Relaxed point defects in SSe3Be4 (I-42m)

Each is one defect in a periodic cell, named by the atoms that it adds and removes. Nearby atoms may have rearranged, and its site needn't be the most stable one. Unless it was free, the lattice is the bulk crystal's, which may come from another functional.

Be in place of one S atom (Be25S5Se18, charge +4), relaxed in r2SCAN:
48
Lattice="2.5446 -7.6338 -5.0858 2.5446 7.6338 -5.0858 7.6338 -2.5446 5.0858" pbc="T T T"
Se 5.145 -2.54 -7.579
Se 7.667 -0.001 -7.593
Se 5.088 2.58 -7.588
Be 3.794 -3.732 -6.259
Be 6.403 -1.267 -6.258
Be 3.817 1.31 -6.26
Se 5.119 -5.059 -5.081
S 2.576 -2.499 -5.076
Se 5.124 0.035 -5.053
S 7.621 -2.491 -5.041
Se 10.176 0.028 -5.044
S 2.581 2.523 -5.038
Se 5.099 5.076 -5.044
Be 6.417 -3.722 -3.82
Be 3.83 -1.288 -3.84
Be 8.847 -1.314 -3.816
Be 6.429 1.342 -3.825
Be 3.761 3.753 -3.814
Be 4.125 -6.049 -3.497
Be 11.232 -4.032 -3.417
Se 7.651 -5.053 -2.532
Se 5.102 -2.519 -2.526
Se 10.184 -2.484 -2.499
Se 7.648 0.02 -2.526
Se 2.579 0.054 -2.538
Se 10.191 2.533 -2.534
Se 5.104 2.564 -2.521
Se 7.624 5.107 -2.532
Be 8.602 3.517 -1.589
Be 8.671 -8.547 -1.524
Be 1.635 -1.509 -1.535
Be 6.344 -6.26 -1.219
Be 3.918 -3.828 -1.221
Be 8.96 -3.844 -1.21
Be 6.33 -1.219 -1.25
Be 9.002 1.059 -1.188
Be 3.892 1.256 -1.211
Be 6.148 3.921 -1.184
S 5.102 -5.077 0.002
Se 7.657 -2.509 -0.01
S 5.104 0.014 -0.009
Se 7.661 2.575 0.036
Be 9.131 -6.412 1.086
Be 6.354 -3.829 1.06
Be 3.744 -1.067 1.083
Be 8.956 -1.241 1.232
Be 6.19 1.154 1.33
Se 7.682 0.048 2.535

Be in place of one S atom (Be25S5Se18, charge -2), loosely relaxed in r2SCAN:
48
Lattice="2.5446 -7.6338 -5.0858 2.5446 7.6338 -5.0858 7.6338 -2.5446 5.0858" pbc="T T T"
Se 5.086 -2.535 -7.602
Se 7.621 -0.016 -7.633
Se 5.063 2.534 -7.626
Be 3.778 -3.773 -6.349
Be 6.459 -1.313 -6.347
Be 3.774 1.36 -6.337
Se 4.991 -5.197 -5.146
S 7.612 -2.576 -5.058
Se 5.124 0.008 -5.103
S 2.538 2.565 -5.065
S 7.643 2.552 -5.052
Be 3.318 -6.881 -4.976
Se 10.151 0.069 -5.025
Be 6.348 -3.846 -3.863
Be 11.524 -3.739 -3.854
Be 3.806 -1.321 -3.902
Be 8.875 -1.334 -3.83
Be 6.414 1.327 -3.842
Be 3.768 3.813 -3.836
Se 5.077 -2.57 -2.561
Se 2.627 -0.006 -2.625
Se 7.594 -5.109 -2.536
Se 10.161 -2.558 -2.506
Se 7.635 0.002 -2.524
Se 5.107 2.569 -2.542
Se 10.189 2.644 -2.416
Be 3.861 1.234 -1.269
Be 6.27 -6.359 -1.228
Be 3.828 -3.911 -1.237
Be 8.935 -3.865 -1.23
Be 6.296 -1.237 -1.235
Be 8.934 1.264 -1.186
Be 6.336 3.875 -1.204
Be 9.098 -8.787 -1.076
Be 1.424 -1.069 -1.081
Be 9.726 4.605 -0.522
S 10.166 -5.097 0.003
Se 2.625 -2.574 0.04
Se 7.615 -2.542 0.021
S 5.05 -0.029 -0.009
Se 7.562 2.52 0.038
Be 6.255 1.216 1.206
Be 8.947 -6.297 1.335
Be 6.312 -3.845 1.301
Be 3.858 -1.233 1.323
Be 8.95 -1.206 1.26
Se 7.609 0.07 2.486
Se 5.167 -2.507 2.654

Be in place of one S atom (Be25S5Se18, charge -4), loosely relaxed in r2SCAN:
48
Lattice="2.5446 -7.6338 -5.0858 2.5446 7.6338 -5.0858 7.6338 -2.5446 5.0858" pbc="T T T"
Se 5.081 -2.562 -7.585
Se 7.615 -0.029 -7.603
Se 5.072 2.514 -7.622
Be 3.801 -3.853 -6.316
Be 6.454 -1.371 -6.322
Be 3.741 1.362 -6.319
Se 5.103 -5.128 -5.055
S 7.692 -2.549 -5.073
Se 5.107 -0.01 -5.109
S 7.606 2.527 -5.108
Se 5.072 5.044 -5.142
Be 3.437 -6.84 -3.888
Be 6.43 -3.804 -3.925
Be 3.768 -1.312 -3.878
Be 8.926 -1.318 -3.859
Be 6.396 1.313 -3.852
Be 3.74 3.816 -3.862
Be 11.826 -3.451 -3.836
Se 7.616 -5.11 -2.559
Se 5.078 -2.577 -2.577
Se 2.553 -0.027 -2.609
Se 5.074 2.539 -2.573
Se 10.164 -2.542 -2.488
Se 7.626 -0.007 -2.548
Be 6.261 -1.224 -1.257
Be 6.364 3.857 -1.255
Be 8.951 -9.019 -1.21
Be 6.289 -6.353 -1.226
Be 3.802 -3.9 -1.232
Be 8.942 -3.874 -1.245
Be 1.169 -1.166 -1.159
Be 3.809 1.23 -1.245
Be 8.931 1.322 -1.224
Se 7.612 -7.617 -0.039
S 10.18 -5.121 -0.022
Se 7.589 -2.548 -0.022
S 5.016 -0.03 -0.026
S 10.135 0.028 0.005
Se 7.587 2.559 0.003
Be 6.308 1.226 1.144
Be 8.923 -6.358 1.219
Be 6.283 -3.871 1.246
Be 3.77 -1.273 1.2
Be 8.92 -1.221 1.261
Se 7.632 -5.101 2.474
Se 5.043 -2.53 2.459
Se 7.591 0.016 2.483
Be 7.566 -2.57 4.871

Be in place of one S atom (Be25S5Se18, charge +3, atomic moments summing to 0.4 μB), relaxed in r2SCAN:
48
Lattice="2.5446 -7.6338 -5.0858 2.5446 7.6338 -5.0858 7.6338 -2.5446 5.0858" pbc="T T T"
Se 5.119 -2.541 -7.608
Se 7.661 -0.002 -7.599
Se 5.081 2.577 -7.593
Be 3.773 -3.741 -6.289
Be 6.393 -1.288 -6.279
Be 3.792 1.307 -6.279
Se 5.111 -5.059 -5.092
S 2.565 -2.512 -5.083
S 7.63 -2.511 -5.069
Se 5.105 0.021 -5.065
Se 10.196 0.001 -5.061
S 2.558 2.533 -5.065
Se 5.078 5.098 -5.059
Be 6.422 -3.727 -3.832
Be 3.805 -1.3 -3.839
Be 8.85 -1.314 -3.831
Be 6.418 1.331 -3.834
Be 3.758 3.757 -3.83
Be 11.303 -3.956 -3.578
Be 4.098 -6.07 -3.524
Se 7.612 5.07 -2.554
Se 7.645 -5.064 -2.537
Se 5.096 -2.527 -2.533
Se 10.18 -2.506 -2.524
Se 2.556 0.034 -2.538
Se 7.638 0.008 -2.538
Se 10.155 2.531 -2.547
Se 5.09 2.552 -2.536
Be 8.786 -8.748 -1.415
Be 1.457 -1.406 -1.439
Be 6.347 -6.279 -1.217
Be 8.956 -3.851 -1.221
Be 3.9 -3.827 -1.222
Be 6.329 -1.227 -1.247
Be 8.971 1.117 -1.218
Be 3.879 1.243 -1.224
Be 6.201 3.89 -1.217
Be 8.978 3.898 -1.245
S 5.092 -5.085 -0.002
Se 7.642 -2.53 -0.005
S 5.103 0.013 -0.008
Se 7.661 2.577 -0.015
Be 9.093 -6.385 1.119
Be 6.325 -3.852 1.123
Be 3.779 -1.098 1.122
Be 8.953 -1.237 1.226
Be 6.209 1.145 1.341
Se 7.663 0.014 2.545

Be in place of one S atom (Be25S5Se18, charge +1, atomic moments summing to 0.6 μB), loosely relaxed in r2SCAN:
48
Lattice="2.5446 -7.6338 -5.0858 2.5446 7.6338 -5.0858 7.6338 -2.5446 5.0858" pbc="T T T"
Se 5.07 -2.56 -7.624
Se 7.636 -0.037 -7.642
Se 5.053 2.547 -7.632
Be 3.736 -3.778 -6.321
Be 6.381 -1.323 -6.323
Be 3.753 1.299 -6.314
Se 5.088 -5.098 -5.116
S 7.615 -2.546 -5.098
Se 5.094 0.001 -5.106
Se 10.175 -0.029 -5.087
S 7.618 2.538 -5.097
Be 6.411 -3.766 -3.857
Be 3.793 -1.332 -3.898
Be 8.822 -1.326 -3.851
Be 6.394 1.323 -3.855
Be 3.732 3.768 -3.873
Be 11.304 -3.852 -3.678
Be 3.975 -6.196 -3.645
Se 7.615 -5.106 -2.553
Se 5.077 -2.556 -2.564
Se 2.598 0.014 -2.625
Se 7.615 0.005 -2.554
Se 5.064 2.56 -2.568
Se 7.601 5.05 -2.561
Se 10.098 -2.526 -2.495
Be 8.789 -8.826 -1.424
Be 1.377 -1.292 -1.449
Be 6.299 -1.234 -1.261
Be 3.874 1.211 -1.267
Be 6.305 -6.312 -1.241
Be 3.864 -3.864 -1.247
Be 8.901 -3.872 -1.221
Be 8.941 1.221 -1.248
Be 6.279 3.852 -1.233
Be 10.078 4.631 -0.083
S 10.162 -5.095 -0.019
Se 2.515 -2.536 -0.023
Se 7.599 -2.544 -0.007
S 5.069 -0.013 -0.024
S 10.158 -0.002 -0.02
Se 7.61 2.538 -0.003
Be 8.955 -6.326 1.191
Be 6.309 -3.87 1.212
Be 3.854 -1.237 1.187
Be 8.942 -1.242 1.197
Be 6.281 1.21 1.213
Se 7.622 -5.104 2.508
Se 7.637 -0.011 2.52

Be in place of one S atom (Be25S5Se18, charge -1, atomic moments summing to 0.6 μB), loosely relaxed in r2SCAN:
48
Lattice="2.5446 -7.6338 -5.0858 2.5446 7.6338 -5.0858 7.6338 -2.5446 5.0858" pbc="T T T"
Se 7.595 -0.038 -7.699
Se 5.064 2.504 -7.69
Se 5.025 -2.54 -7.639
Be 6.385 -1.334 -6.372
Be 3.755 1.364 -6.357
Be 3.741 -3.798 -6.337
Se 5.069 -5.148 -5.141
S 7.6 -2.543 -5.093
Se 5.103 0.014 -5.133
Se 10.119 0.061 -5.038
Be 3.879 -6.969 -4.434
Be 6.379 -3.811 -3.875
Be 11.377 -3.727 -3.855
Be 3.81 -1.325 -3.911
Be 6.404 1.328 -3.867
Be 3.734 3.802 -3.854
Be 8.824 -1.307 -3.832
Se 5.085 -2.569 -2.572
Se 2.648 0.023 -2.638
Se 5.095 2.575 -2.576
Se 7.595 -5.108 -2.545
Se 10.111 -2.535 -2.509
Se 7.618 0.033 -2.528
Se 7.597 5.115 -2.521
Be 6.262 -6.327 -1.257
Be 3.848 -3.941 -1.291
Be 3.897 1.254 -1.29
Be 8.915 -3.867 -1.224
Be 6.296 -1.23 -1.245
Be 8.929 1.286 -1.187
Be 6.295 3.873 -1.232
Be 8.857 -8.932 -1.148
Be 1.592 -1.027 -1.061
Be 9.968 4.718 -0.335
S 5.099 -5.088 0.009
S 10.154 -5.093 0.006
Se 2.619 -2.621 -0.007
Se 7.603 -2.544 0.014
S 5.056 -0.02 -0.021
S 10.148 0.019 0.008
Se 7.539 2.52 0.032
Be 3.851 -1.268 1.232
Be 6.266 1.185 1.243
Be 8.938 -6.27 1.332
Be 6.3 -3.831 1.294
Be 8.928 -1.213 1.253
Se 7.58 -0.024 2.562
Se 7.642 -4.905 2.734

Be in place of one S atom (Be25S5Se18, charge -3, atomic moments summing to 0.5 μB), loosely relaxed in r2SCAN:
48
Lattice="2.5446 -7.6338 -5.0858 2.5446 7.6338 -5.0858 7.6338 -2.5446 5.0858" pbc="T T T"
Se 5.088 -2.561 -7.578
Se 7.619 -0.042 -7.614
Se 5.063 2.51 -7.627
Be 3.782 -3.844 -6.326
Be 6.45 -1.371 -6.315
Be 3.741 1.358 -6.307
Se 5.056 -5.152 -5.072
S 7.664 -2.566 -5.068
Se 5.108 -0.013 -5.1
S 7.614 2.535 -5.103
Be 6.393 -3.823 -3.91
Be 3.768 -1.327 -3.887
Be 6.396 1.32 -3.851
Be 3.759 3.817 -3.852
Be 3.398 -6.887 -3.82
Be 11.81 -3.412 -3.761
Be 8.892 -1.318 -3.849
Se 7.616 -5.112 -2.561
Se 5.079 -2.574 -2.576
Se 2.565 -0.024 -2.617
Se 5.081 2.551 -2.554
Se 10.153 -2.532 -2.481
Se 7.623 0.005 -2.542
Be 8.905 -8.995 -1.253
Be 6.281 -1.232 -1.257
Be 3.81 1.232 -1.257
Be 6.278 -6.343 -1.238
Be 3.822 -3.9 -1.248
Be 8.932 -3.876 -1.242
Be 1.224 -1.182 -1.231
Be 8.944 1.3 -1.23
Be 6.368 3.868 -1.247
Se 2.539 -2.584 -0.069
Se 7.584 -7.627 -0.049
S 10.165 -5.124 -0.021
Se 7.6 -2.554 -0.01
S 5.049 -0.008 -0.041
S 10.151 0.027 0.015
Se 7.656 2.601 0.006
Be 8.913 -6.376 1.211
Be 6.288 -3.873 1.249
Be 3.791 -1.259 1.181
Be 6.34 1.246 1.157
Be 8.927 -1.217 1.254
Se 7.645 -5.108 2.485
Se 5.035 -2.525 2.458
Se 7.587 0.01 2.491
Be 7.555 -2.589 4.833

Be in place of one Se atom (Be25S6Se17, charge +4), loosely relaxed in r2SCAN:
48
Lattice="2.5446 -7.6338 -5.0858 2.5446 7.6338 -5.0858 7.6338 -2.5446 5.0858" pbc="T T T"
Se 5.107 -2.575 -7.638
Se 7.627 -0.002 -7.62
Be 3.793 -3.817 -6.371
Be 6.432 -1.391 -6.337
Be 3.552 0.94 -6.101
Be 3.586 3.977 -6.125
S 2.594 -2.543 -5.154
S 2.602 2.538 -5.156
Se 5.096 -5.086 -5.098
S 7.654 -2.57 -5.104
Se 5.136 -0.033 -5.108
S 7.677 2.486 -5.088
Se 5.103 5.009 -5.108
Be 4.063 -6.686 -4.157
Be 6.464 -3.808 -3.87
Be 11.55 -3.83 -3.868
Be 3.783 -1.348 -3.863
Be 8.848 -1.345 -3.875
Be 6.399 1.296 -3.838
Be 3.803 3.702 -3.68
Se 7.67 -5.111 -2.584
Se 5.095 -2.592 -2.595
Se 10.223 -2.555 -2.622
Se 7.613 -0.058 -2.592
Se 2.593 -0.015 -2.572
Se 5.136 2.501 -2.52
Be 9.006 -8.964 -1.278
Be 6.375 -6.314 -1.299
Be 8.981 -3.884 -1.321
Be 1.271 -1.151 -1.298
Be 6.312 -1.244 -1.256
Be 8.781 1.171 -1.283
Be 3.888 1.222 -1.231
Be 6.33 3.848 -1.227
Be 4.22 -3.67 -1.017
Se 7.656 -7.693 -0.038
Se 7.655 -2.584 -0.049
S 0.03 -0.04 -0.042
S 5.112 -0.014 -0.023
Se 7.665 2.533 -0.02
Be 8.752 -6.104 0.813
Be 6.243 -3.775 1.129
Be 6.344 1.218 1.2
Be 8.796 -1.396 1.376
Be 4.057 -1.061 1.39
Se 7.693 -5.16 2.5
Se 5.116 -2.569 2.537
Se 7.641 -0.008 2.514

Be in place of one Se atom (Be25S6Se17, charge -4), loosely relaxed in r2SCAN:
48
Lattice="2.5446 -7.6338 -5.0858 2.5446 7.6338 -5.0858 7.6338 -2.5446 5.0858" pbc="T T T"
Se 5.056 -2.528 -7.583
Se 7.623 -0.087 -7.623
Be 4.909 1.498 -6.702
Be 3.726 -3.753 -6.266
Be 6.435 -1.36 -6.276
Se 5.038 -5.117 -5.098
S 7.622 -2.584 -5.052
Se 5.185 -0.006 -5.058
Se 10.122 0.032 -5.107
Se 5.061 5.07 -5.062
S 7.631 2.529 -5.004
Be 3.753 -1.307 -3.87
Be 6.286 -3.778 -3.833
Be 11.446 -3.722 -3.81
Be 8.886 -1.329 -3.826
Be 6.474 1.3 -3.786
Be 3.708 3.773 -3.833
Be 3.471 -6.517 -3.554
Be 2.733 -4.814 -2.866
Se 2.512 0.015 -2.554
Se 7.531 -5.075 -2.532
Se 5.011 -2.535 -2.508
Se 10.18 -2.495 -2.544
Se 7.671 -0.005 -2.486
Se 5.097 2.538 -2.533
Se 7.617 5.085 -2.524
Be 8.95 -3.794 -1.321
Be 6.267 -1.212 -1.262
Be 8.915 -8.942 -1.161
Be 6.196 -6.322 -1.242
Be 3.615 -4.226 -1.191
Be 1.202 -1.253 -1.223
Be 8.992 1.226 -1.178
Be 3.827 1.265 -1.243
Be 6.299 3.848 -1.209
S 10.119 -4.994 -0.076
Se 7.59 -2.525 0.006
S 5.044 0.006 0.005
Se 7.598 2.537 0.022
S 10.145 5.045 -0.022
S 10.084 0.062 0.115
Be 9.022 -6.324 1.214
Be 3.824 -1.25 1.249
Be 8.9 -1.161 1.245
Be 6.303 -3.901 1.289
Be 6.246 1.245 1.269
Se 7.636 -5.098 2.537
Se 7.555 0.019 2.585

Be in place of one Se atom (Be25S6Se17, charge +3, atomic moments summing to 0.4 μB), relaxed in r2SCAN:
48
Lattice="2.5446 -7.6338 -5.0858 2.5446 7.6338 -5.0858 7.6338 -2.5446 5.0858" pbc="T T T"
Se 5.098 -2.562 -7.628
Se 7.633 -0.004 -7.621
Be 3.781 -3.804 -6.357
Be 3.865 3.677 -6.381
Be 6.421 -1.367 -6.323
Be 3.684 1.133 -6.207
Se 5.092 -5.089 -5.094
S 2.58 -2.554 -5.122
S 7.648 -2.559 -5.092
Se 5.123 -0.013 -5.102
S 7.645 2.497 -5.104
S 2.587 2.559 -5.128
Se 5.079 5.033 -5.095
Be 4.037 -6.669 -4.129
Be 6.448 -3.798 -3.857
Be 11.529 -3.811 -3.852
Be 3.781 -1.337 -3.865
Be 8.857 -1.335 -3.86
Be 6.403 1.298 -3.837
Be 3.782 3.734 -3.73
Se 7.667 -5.102 -2.569
Se 5.075 -2.596 -2.58
Se 10.229 -2.532 -2.588
Se 2.572 -0.018 -2.566
Se 7.619 -0.041 -2.567
Se 5.115 2.518 -2.532
Se 10.23 2.483 -2.548
Se 7.657 5.059 -2.547
Be 8.996 -8.96 -1.274
Be 6.367 -6.31 -1.278
Be 8.985 -3.875 -1.29
Be 1.257 -1.187 -1.276
Be 6.304 -1.249 -1.253
Be 8.84 1.192 -1.256
Be 3.881 1.217 -1.244
Be 6.318 3.848 -1.226
Be 4.041 -3.765 -1.111
Se 7.662 -7.679 -0.023
Se 7.648 -2.58 -0.041
S 0.018 -0.035 -0.03
S 5.104 -0.011 -0.019
Se 7.656 2.539 -0.011
Be 8.814 -6.17 0.963
Be 6.242 -3.797 1.122
Be 6.337 1.22 1.212
Be 8.849 -1.352 1.322
Be 4.013 -1.122 1.337
Se 7.645 -0.01 2.515

Be in place of one Se atom (Be25S6Se17, charge -3, atomic moments summing to 0.5 μB), loosely relaxed in r2SCAN:
48
Lattice="2.5446 -7.6338 -5.0858 2.5446 7.6338 -5.0858 7.6338 -2.5446 5.0858" pbc="T T T"
Se 5.049 -2.531 -7.57
Se 7.643 -0.072 -7.626
Be 4.94 1.509 -6.745
Be 3.715 -3.751 -6.252
Be 6.435 -1.347 -6.278
S 7.612 -2.58 -5.05
Se 5.173 0.014 -5.079
Se 10.132 0.028 -5.094
Se 5.007 -5.127 -5.041
S 7.64 2.536 -5.012
Se 5.055 5.07 -5.05
Be 3.737 -1.311 -3.879
Be 6.305 -3.776 -3.825
Be 11.431 -3.747 -3.815
Be 8.879 -1.326 -3.829
Be 6.449 1.302 -3.803
Be 3.687 3.779 -3.825
Be 3.523 -6.511 -3.624
Be 2.762 -4.792 -2.894
Se 10.193 -2.478 -2.559
Se 7.562 -5.072 -2.534
Se 5.005 -2.549 -2.513
Se 2.511 0.006 -2.542
Se 7.643 -0.006 -2.495
Se 5.068 2.535 -2.525
Se 10.168 2.523 -2.543
Se 7.617 5.065 -2.517
Be 8.952 -3.762 -1.319
Be 6.273 -1.231 -1.25
Be 8.909 -8.957 -1.165
Be 6.245 -6.334 -1.223
Be 3.618 -4.148 -1.186
Be 1.194 -1.269 -1.229
Be 8.979 1.209 -1.172
Be 3.805 1.252 -1.214
Be 6.282 3.843 -1.203
S 10.109 -4.979 -0.078
Se 7.596 -2.519 0.015
S 5.041 -0.007 0.01
Se 7.586 2.528 0.023
S 10.141 5.022 -0.015
S 10.099 0.055 0.102
Be 9.017 -6.305 1.208
Be 6.321 -3.891 1.282
Be 3.832 -1.27 1.253
Be 8.916 -1.156 1.253
Be 6.249 1.23 1.264
Se 7.557 0.011 2.596

One Be vacancy (Be63S16Se48, charge -2), relaxed in r2SCAN:
127
Lattice="0 -10.1784 -10.1716 -10.1784 0 -10.1716 10.1784 0 -10.1716" pbc="T T T"
Se -2.524 -10.171 -27.975
Be -1.27 -8.796 -26.71
Se -5.081 -10.175 -25.43
Se 0.005 -10.175 -25.439
Be 1.324 -8.857 -24.22
Be -3.763 -8.839 -24.197
Be -1.316 -6.399 -24.211
Se -2.542 -10.174 -22.886
Se 2.553 -10.175 -22.893
Se 0.005 -7.629 -22.893
Be 3.876 -8.954 -21.59
Be -1.223 -8.944 -21.589
Be -3.867 -6.306 -21.592
Be 1.226 -6.305 -21.59
Be -1.226 -3.852 -21.593
Be -6.352 -8.886 -21.539
S -5.096 -10.165 -20.336
S 0.006 -10.173 -20.345
Se -7.626 -7.627 -20.317
Se -2.541 -7.629 -20.345
Se 2.551 -7.629 -20.348
S 0.003 -5.082 -20.347
Be -6.334 -6.337 -19.17
Be -1.189 -1.191 -19.168
Be 6.343 -8.952 -19.111
Be -3.881 -8.946 -19.106
Be 1.232 -8.948 -19.111
Be -1.224 -6.305 -19.115
Be 3.874 -6.307 -19.105
Be -3.858 -3.86 -19.125
Be 1.229 -3.837 -19.109
Se -2.541 -10.173 -17.801
Se 2.552 -10.175 -17.802
Se -7.657 -10.146 -17.815
Se -10.144 -7.659 -17.816
Se -5.091 -7.627 -17.801
Se 0.005 -7.628 -17.802
Se 5.1 -7.631 -17.801
Se -7.625 -5.094 -17.801
Se -2.541 -5.084 -17.8
Se 2.55 -5.082 -17.801
Se -5.082 -2.543 -17.799
Se 0.009 -2.525 -17.804
Be -6.442 -8.91 -16.54
Be -1.317 -8.858 -16.494
Be 3.781 -8.851 -16.494
Be -8.908 -6.444 -16.539
Be -3.772 -6.417 -16.506
Be 1.328 -6.4 -16.494
Be 6.428 -6.401 -16.497
Be -6.415 -3.774 -16.506
Be -1.3 -3.753 -16.513
Be 3.78 -3.753 -16.497
Be -3.751 -1.302 -16.512
Be 1.384 -1.273 -16.538
Se -5.08 -10.17 -15.26
Se 0.005 -10.175 -15.257
S -7.631 -7.633 -15.265
S -2.536 -7.629 -15.255
S 2.551 -7.628 -15.259
S 7.635 -7.63 -15.255
Se -5.082 -5.084 -15.258
Se 0.005 -5.083 -15.258
Se 5.094 -5.086 -15.265
S -2.536 -2.538 -15.26
S 2.55 -2.545 -15.255
Be -3.767 -8.871 -14.028
Be 1.325 -8.855 -14.003
Be -6.416 -6.417 -14.037
Be -1.296 -6.417 -14.008
Be 3.781 -6.399 -14.017
Be -8.869 -3.77 -14.028
Be -3.763 -3.764 -14.021
Be 1.341 -3.765 -14.025
Be 6.413 -3.767 -14.031
Be -6.415 -1.298 -14.008
Be -1.301 -1.303 -14.031
Be 3.782 -1.318 -14.039
Se -2.548 -10.175 -12.73
Se 2.542 -10.168 -12.701
Se -5.083 -7.629 -12.717
Se 0.011 -7.637 -12.7
Se 5.099 -7.632 -12.722
Se -7.628 -5.083 -12.716
Se -2.536 -5.087 -12.712
Se 2.549 -5.081 -12.721
Se 7.638 -5.086 -12.721
Se -5.086 -2.537 -12.71
Se 0.006 -2.544 -12.714
Se 5.094 -2.541 -12.72
Be -1.189 -9.013 -11.383
Be 1.294 -6.353 -11.368
Be -3.844 -6.326 -11.396
Be -1.203 -3.877 -11.395
Be 3.875 -3.869 -11.419
Be -6.324 -3.846 -11.395
Be -9.012 -1.19 -11.383
Be -3.875 -1.204 -11.395
Be 1.236 -1.224 -11.418
Be 6.329 -1.228 -11.421
Se -2.527 -7.638 -10.168
S -5.083 -5.085 -10.171
S 0.015 -5.095 -10.164
S 5.107 -5.075 -10.177
Se 7.629 -2.552 -10.174
Se -7.637 -2.529 -10.169
Se -2.538 -2.54 -10.175
Se 2.552 -2.541 -10.175
S 5.097 0.001 -10.175
S 10.145 -0.034 -10.209
Be -1.171 -6.36 -8.877
Be -3.856 -3.859 -8.924
Be 1.236 -3.881 -8.935
Be -6.359 -1.173 -8.877
Be -1.223 -1.225 -8.935
Be 3.876 -1.227 -8.942
Se -2.539 -5.084 -7.635
Se -5.082 -2.541 -7.635
Se 0.007 -2.542 -7.63
Be -1.317 -3.778 -6.325
Be -3.776 -1.319 -6.325
Be 1.322 -1.319 -6.323
Se 0.009 -5.082 -5.088
S -2.541 -2.543 -5.093
S 2.551 -2.537 -5.083
Be -1.32 -1.323 -3.849
Se 0.005 -2.55 -2.558
